Tetragonal ZrRu2Si3 from first principles

ZrRu2Si3 was modelled from ZrNi2Si3 (I4/mmm; itself a constructed crystal) by replacing Ni by Ru.

Method
The geometry is from r2SCAN (VASP, 450 eV cutoff) under symmetry constraints. Single-point runs followed with vdW-DF-cx (VASP). Values from PBEsol (Quantum ESPRESSO) and the machine-learned potential MACE-MPA-0 follow a separate relaxation.

Computing times, on virtual CPUs of a shared AMD EPYC server
Method | k-points | One run
r2SCAN (VASP) | 8×8×8 | not given
PBEsol (Quantum ESPRESSO) | 8×8×8 | 4.7 min on 8 CPUs
vdW-DF-cx (VASP) | 8×8×8 | not given
MACE-MPA-0 | n/a | under 1 s on 1 CPU
One run is the wall time to compute the 12-atom cell from scratch, at fixed geometry with those k-points, plus any analysis of its bands, orbitals and charges, which differs between methods.

The density of states is a broadened average over interpolated bands, and can be 20% or more from the value at the Fermi level itself.

Structure
data_ZrRu2Si3
_symmetry_space_group_name_H-M 'I4/mmm'
_symmetry_Int_Tables_number 139
_cell_length_a 4.07
_cell_length_b 4.07
_cell_length_c 23.36
_cell_angle_alpha 90
_cell_angle_beta 90
_cell_angle_gamma 90
loop_
_atom_site_label
_atom_site_fract_x
_atom_site_fract_y
_atom_site_fract_z
Si1 0 0 0.302
Si2 0 0.5 0.051
Ru1 0 0.5 0.25
Ru2 0 0 0.401
Zr1 0 0 0.1542

Properties
Property | Method and value
Formation energy (eV/atom) | r2SCAN gives −0.580, PBEsol gives −0.588, MACE-MPA-0 gives −0.572
Volume per atom (Å³) | r2SCAN gives 16.13, PBEsol gives 15.83, MACE-MPA-0 gives 16.29
Bulk modulus (GPa) | MACE-MPA-0 gives 142
Density of states within 0.4 eV of E_F (states/eV per atom) | r2SCAN gives 0.62, PBEsol gives 0.72, vdW-DF-cx gives 0.68

It has no band gap in r2SCAN, and the states at the Fermi level are mainly Ru d and Zr d.

Stability
At 0 K, MACE-MPA-0 finds no imaginary vibration in a supercell of 48 atoms.